Relaxed crystal structures

MoNCl (R3m), relaxed in HSE06+D3:
{"group": "R3m", "cell": {"a": 2.974, "c": 16.119}, "sites": [["Mo", "3a", 0, 0, 0], ["N", "3a", 0, 0, 0.2704], ["Cl", "3a", 0, 0, 0.4442]]}

NaGeN (R3m), relaxed in HSE06+D3:
{"group": "R3m", "cell": {"a": 3.016, "c": 15.383}, "sites": [["Ge", "3a", 0, 0, 0], ["N", "3a", 0, 0, 0.7259], ["Na", "3a", 0, 0, 0.5029]]}

AlHS (R3m), relaxed in HSE06+D3:
{"group": "R3m", "cell": {"a": 3.565, "c": 14.746}, "sites": [["Al", "3a", 0, 0, 0], ["H", "3a", 0, 0, 0.1062], ["S", "3a", 0, 0, 0.5992]]}

SiAsH (R3m), relaxed in HSE06+D3:
{"group": "R3m", "cell": {"a": 3.647, "c": 13.959}, "sites": [["Si", "3a", 0, 0, 0], ["H", "3a", 0, 0, 0.1061], ["As", "3a", 0, 0, 0.5916]]}

SiAsH (R3m), relaxed in r2SCAN+rVV10:
{"group": "R3m", "cell": {"a": 3.662, "c": 15.04}, "sites": [["Si", "3a", 0, 0, 0], ["H", "3a", 0, 0, 0.0989], ["As", "3a", 0, 0, 0.5967]]}

NaMgN (R3m), relaxed in r2SCAN+rVV10:
{"group": "R3m", "cell": {"a": 3.527, "c": 12.608}, "sites": [["Mg", "3a", 0, 0, 0], ["N", "3a", 0, 0, 0.6905], ["Na", "3a", 0, 0, 0.4835]]}

LiGeN (R3m), relaxed in HSE06+D3:
{"group": "R3m", "cell": {"a": 2.933, "c": 13.949}, "sites": [["Ge", "3a", 0, 0, 0], ["N", "3a", 0, 0, 0.7361], ["Li", "3a", 0, 0, 0.4967]]}

LiGeN (R3m), relaxed in HSE06+D3:
{"group": "R3m", "cell": {"a": 2.952, "c": 14.277}, "sites": [["Ge", "3a", 0, 0, 0], ["N", "3a", 0, 0, 0.4025], ["Li", "3a", 0, 0, 0.8193]]}

NaSiN (R3m), relaxed in HSE06+D3:
{"group": "R3m", "cell": {"a": 2.858, "c": 15.311}, "sites": [["Si", "3a", 0, 0, 0], ["N", "3a", 0, 0, 0.7189], ["Na", "3a", 0, 0, 0.5048]]}

AlOF (R3m), relaxed in r2SCAN+rVV10:
{"group": "R3m", "cell": {"a": 2.869, "c": 13.141}, "sites": [["Al", "3a", 0, 0, 0], ["O", "3a", 0, 0, 0.2819], ["F", "3a", 0, 0, 0.7554]]}
